Relaxed surfaces of Si3Ta2As (Pmma)

Miller indices refer to the conventional cell with roughly a = 4.9 Å, b = 4.9 Å, c = 7.9 Å. A slab's termination, or an adsorbate's site, needn't be the most stable one. Unless it was free, the lattice is the bulk crystal's, which may come from another functional.

A (001) slab (4 As, 12 Si and 8 Ta atoms), relaxed in r2SCAN:
24
Lattice="4.8707 0 0 0 4.8794 0 0 0 29.1892" pbc="T T F"
As 3.653 2.44 7.4
Si 1.218 0 7.88
Ta 3.653 0 8.644
Ta 1.218 2.44 8.632
Si 2.44 1.225 10.654
Si 4.866 1.225 10.654
Si 2.44 3.654 10.654
Si 4.866 3.654 10.654
Ta 1.218 0 12.643
Ta 3.653 2.44 12.662
Si 3.653 0 13.805
As 1.218 2.44 13.769
Si 1.218 0 15.385
As 3.653 2.44 15.42
Ta 3.653 0 16.546
Ta 1.218 2.44 16.527
Si 0.005 1.225 18.535
Si 2.43 1.225 18.535
Si 0.005 3.654 18.535
Si 2.43 3.654 18.535
Ta 1.218 0 20.545
Ta 3.653 2.44 20.557
Si 3.653 0 21.31
As 1.218 2.44 21.789

A (001) slab with H added as an adsorbate (8 As, 1 H, 24 Si and 16 Ta atoms), relaxed in r2SCAN with the first 24 atoms held:
49
Lattice="4.8707 4.8794 0 -4.8707 4.8794 0 0 0 29.1892" pbc="T T F"
As -1.218 2.44 6.15
As -1.218 7.319 6.15
Si -3.653 4.879 6.63
Si 1.218 4.879 6.63
Ta 1.218 2.44 7.382
Ta -1.218 4.879 7.394
Ta 3.653 4.879 7.394
Ta 1.218 7.319 7.382
Si -0.005 1.225 9.404
Si -2.43 3.654 9.404
Si -0.005 3.654 9.404
Si 2.44 3.654 9.404
Si -2.43 6.104 9.404
Si -0.005 6.104 9.404
Si 2.44 6.104 9.404
Si -0.005 8.534 9.404
Ta -1.218 2.44 11.412
Ta -3.653 4.879 11.393
Ta 1.218 4.879 11.393
Ta -1.218 7.319 11.412
As 1.218 2.44 12.519
As 1.218 7.319 12.519
Si -1.218 4.879 12.555
Si 3.653 4.879 12.555
Si -3.658 4.879 14.133
Si 1.223 4.879 14.133
As -1.218 2.435 14.168
As -1.218 7.324 14.168
Ta 1.218 2.44 15.277
Ta -1.218 4.879 15.289
Ta 3.653 4.879 15.298
Ta 1.218 7.319 15.277
Si 0.006 1.225 17.294
Si -2.437 3.658 17.28
Si 0.001 3.658 17.28
Si 2.43 3.654 17.294
Si -2.437 6.101 17.28
Si 0.001 6.101 17.28
Si 2.43 6.105 17.294
Si 0.006 8.533 17.294
Ta -1.218 2.467 19.31
Ta -3.626 4.879 19.299
Ta 1.19 4.879 19.299
Ta -1.218 7.292 19.31
Si 3.653 4.879 19.911
Si -1.218 4.879 20.423
As 1.218 2.44 20.48
As 1.218 7.319 20.48
H -1.218 4.879 21.919

A (001) slab with H added as an adsorbate (8 As, 1 H, 24 Si and 16 Ta atoms), relaxed in r2SCAN with the first 24 atoms held:
49
Lattice="4.8707 4.8794 0 -4.8707 4.8794 0 0 0 29.1892" pbc="T T F"
As -1.218 2.44 6.15
As -1.218 7.319 6.15
Si -3.653 4.879 6.63
Si 1.218 4.879 6.63
Ta 1.218 2.44 7.382
Ta -1.218 4.879 7.394
Ta 3.653 4.879 7.394
Ta 1.218 7.319 7.382
Si -0.005 1.225 9.404
Si -2.43 3.654 9.404
Si -0.005 3.654 9.404
Si 2.44 3.654 9.404
Si -2.43 6.104 9.404
Si -0.005 6.104 9.404
Si 2.44 6.104 9.404
Si -0.005 8.534 9.404
Ta -1.218 2.44 11.412
Ta -3.653 4.879 11.393
Ta 1.218 4.879 11.393
Ta -1.218 7.319 11.412
As 1.218 2.44 12.519
As 1.218 7.319 12.519
Si -1.218 4.879 12.555
Si 3.653 4.879 12.555
Si -3.653 4.882 14.127
Si 1.218 4.877 14.127
As -1.216 2.44 14.164
As -1.22 7.319 14.164
Ta 1.218 2.44 15.279
Ta -1.218 4.879 15.296
Ta 3.653 4.879 15.296
Ta 1.218 7.319 15.277
Si 0.003 1.223 17.285
Si -2.438 3.657 17.276
Si 0.003 3.656 17.285
Si 2.432 3.656 17.285
Si -2.439 6.103 17.285
Si 0.003 6.102 17.276
Si 2.432 6.102 17.276
Si 0.003 8.536 17.276
Ta -1.251 2.44 19.302
Ta -3.653 4.848 19.294
Ta 1.218 4.911 19.294
Ta -1.185 7.319 19.302
Si -1.218 4.879 20.122
Si 3.653 4.879 20.122
As 1.218 2.44 20.366
As 1.218 7.319 20.537
H 1.218 2.44 21.869

A (001) slab (8 As, 24 Si and 16 Ta atoms), relaxed in r2SCAN with the first 24 atoms held:
48
Lattice="4.8707 4.8794 0 -4.8707 4.8794 0 0 0 29.1892" pbc="T T F"
As -1.218 2.44 6.15
As -1.218 7.319 6.15
Si -3.653 4.879 6.63
Si 1.218 4.879 6.63
Ta 1.218 2.44 7.382
Ta -1.218 4.879 7.394
Ta 3.653 4.879 7.394
Ta 1.218 7.319 7.382
Si -0.005 1.225 9.404
Si -2.43 3.654 9.404
Si -0.005 3.654 9.404
Si 2.44 3.654 9.404
Si -2.43 6.104 9.404
Si -0.005 6.104 9.404
Si 2.44 6.104 9.404
Si -0.005 8.534 9.404
Ta -1.218 2.44 11.412
Ta -3.653 4.879 11.393
Ta 1.218 4.879 11.393
Ta -1.218 7.319 11.412
As 1.218 2.44 12.519
As 1.218 7.319 12.519
Si -1.218 4.879 12.555
Si 3.653 4.879 12.555
Si -3.653 4.879 14.134
Si 1.218 4.879 14.134
As -1.218 2.44 14.169
As -1.218 7.319 14.169
Ta 1.218 2.44 15.277
Ta -1.218 4.879 15.295
Ta 3.653 4.879 15.295
Ta 1.218 7.319 15.277
Si 0.005 1.225 17.288
Si -2.44 3.655 17.288
Si 0.005 3.655 17.288
Si 2.43 3.655 17.288
Si -2.44 6.104 17.288
Si 0.005 6.104 17.288
Si 2.43 6.104 17.288
Si 0.005 8.534 17.288
Ta -1.218 2.44 19.307
Ta -3.653 4.879 19.294
Ta 1.218 4.879 19.294
Ta -1.218 7.319 19.307
Si -1.218 4.879 20.059
Si 3.653 4.879 20.059
As 1.218 2.44 20.545
As 1.218 7.319 20.545

A (001) slab with S added as an adsorbate (8 As, 1 S, 24 Si and 16 Ta atoms), relaxed in r2SCAN with the first 24 atoms held:
49
Lattice="4.8707 4.8794 0 -4.8707 4.8794 0 0 0 29.1892" pbc="T T F"
As -1.218 2.44 6.15
As -1.218 7.319 6.15
Si -3.653 4.879 6.63
Si 1.218 4.879 6.63
Ta 1.218 2.44 7.382
Ta -1.218 4.879 7.394
Ta 3.653 4.879 7.394
Ta 1.218 7.319 7.382
Si -0.005 1.225 9.404
Si -2.43 3.654 9.404
Si -0.005 3.654 9.404
Si 2.44 3.654 9.404
Si -2.43 6.104 9.404
Si -0.005 6.104 9.404
Si 2.44 6.104 9.404
Si -0.005 8.534 9.404
Ta -1.218 2.44 11.412
Ta -3.653 4.879 11.393
Ta 1.218 4.879 11.393
Ta -1.218 7.319 11.412
As 1.218 2.44 12.519
As 1.218 7.319 12.519
Si -1.218 4.879 12.555
Si 3.653 4.879 12.555
Si -3.662 4.891 14.132
Si 1.211 4.875 14.131
As -1.215 2.443 14.168
As -1.229 7.323 14.167
Ta 1.215 2.443 15.303
Ta -1.221 4.885 15.286
Ta 3.647 4.883 15.289
Ta 1.213 7.321 15.253
Si -2.444 3.662 17.242
Si -0.009 6.098 17.241
Si -0.011 1.217 17.317
Si -0.004 3.652 17.335
Si 2.434 3.668 17.319
Si -2.453 6.105 17.336
Si 2.418 6.114 17.263
Si 0.003 8.529 17.262
Ta -1.321 2.411 19.308
Ta -3.695 4.785 19.297
Ta 1.221 4.997 19.314
Ta -1.111 7.331 19.324
Si -1.24 4.87 20.021
Si 3.599 4.836 20.3
As 1.218 7.329 20.537
S 0.084 1.311 21.173
As 2.131 3.37 21.232

A (001) slab with S added as an adsorbate (8 As, 1 S, 24 Si and 16 Ta atoms), relaxed in r2SCAN with the first 24 atoms held:
49
Lattice="4.8707 4.8794 0 -4.8707 4.8794 0 0 0 29.1892" pbc="T T F"
As -1.218 2.44 6.15
As -1.218 7.319 6.15
Si -3.653 4.879 6.63
Si 1.218 4.879 6.63
Ta 1.218 2.44 7.382
Ta -1.218 4.879 7.394
Ta 3.653 4.879 7.394
Ta 1.218 7.319 7.382
Si -0.005 1.225 9.404
Si -2.43 3.654 9.404
Si -0.005 3.654 9.404
Si 2.44 3.654 9.404
Si -2.43 6.104 9.404
Si -0.005 6.104 9.404
Si 2.44 6.104 9.404
Si -0.005 8.534 9.404
Ta -1.218 2.44 11.412
Ta -3.653 4.879 11.393
Ta 1.218 4.879 11.393
Ta -1.218 7.319 11.412
As 1.218 2.44 12.519
As 1.218 7.319 12.519
Si -1.218 4.879 12.555
Si 3.653 4.879 12.555
Si -3.648 4.88 14.13
Si 1.213 4.88 14.133
As -1.218 2.442 14.169
As -1.218 7.318 14.169
Ta 1.218 2.436 15.278
Ta -1.222 4.88 15.296
Ta 3.658 4.88 15.288
Ta 1.218 7.324 15.278
Si 0.005 1.221 17.3
Si -2.442 3.656 17.305
Si 0.001 3.654 17.284
Si 2.432 3.657 17.281
Si -2.442 6.104 17.305
Si 0.001 6.106 17.284
Si 2.432 6.104 17.281
Si 0.005 8.539 17.3
Ta -1.234 2.423 19.301
Ta 1.222 4.882 19.284
Ta -1.234 7.339 19.3
Ta -3.703 4.881 19.356
Si -1.227 4.881 19.955
Si 3.652 4.881 20.327
As 1.22 2.488 20.468
As 1.219 7.274 20.471
S -4.712 4.888 21.895

A (001) slab (8 As, 24 Si and 16 Ta atoms), relaxed in r2SCAN with the first 24 atoms held:
48
Lattice="4.8707 4.8794 0 -4.8707 4.8794 0 0 0 29.1892" pbc="T T F"
As -1.218 2.44 6.15
As -1.218 7.319 6.15
Si -3.653 4.879 6.63
Si 1.218 4.879 6.63
Ta 1.218 2.44 7.382
Ta -1.218 4.879 7.394
Ta 3.653 4.879 7.394
Ta 1.218 7.319 7.382
Si -0.005 1.225 9.404
Si -2.43 3.654 9.404
Si -0.005 3.654 9.404
Si 2.44 3.654 9.404
Si -2.43 6.104 9.404
Si -0.005 6.104 9.404
Si 2.44 6.104 9.404
Si -0.005 8.534 9.404
Ta -1.218 2.44 11.412
Ta -3.653 4.879 11.393
Ta 1.218 4.879 11.393
Ta -1.218 7.319 11.412
As 1.218 2.44 12.519
As 1.218 7.319 12.519
Si -1.218 4.879 12.555
Si 3.653 4.879 12.555
Si -3.652 4.881 14.133
Si 1.219 4.869 14.13
As -1.213 2.438 14.169
As -1.226 7.316 14.167
Ta 1.218 2.437 15.303
Ta -1.212 4.881 15.288
Ta 3.658 4.881 15.288
Ta 1.212 7.311 15.257
Si -2.443 3.65 17.25
Si 0.005 1.222 17.33
Si 0.006 3.652 17.333
Si 2.441 3.663 17.314
Si -2.441 6.103 17.332
Si -0.003 6.094 17.257
Si 2.432 6.106 17.268
Si 0.007 8.532 17.268
Ta -1.344 2.435 19.282
Ta -3.658 4.749 19.272
Ta 1.254 4.975 19.32
Ta -1.122 7.354 19.329
Si -1.215 4.882 20.015
Si 3.732 4.958 20.337
As 1.222 7.321 20.519
As 2.164 3.394 21.215
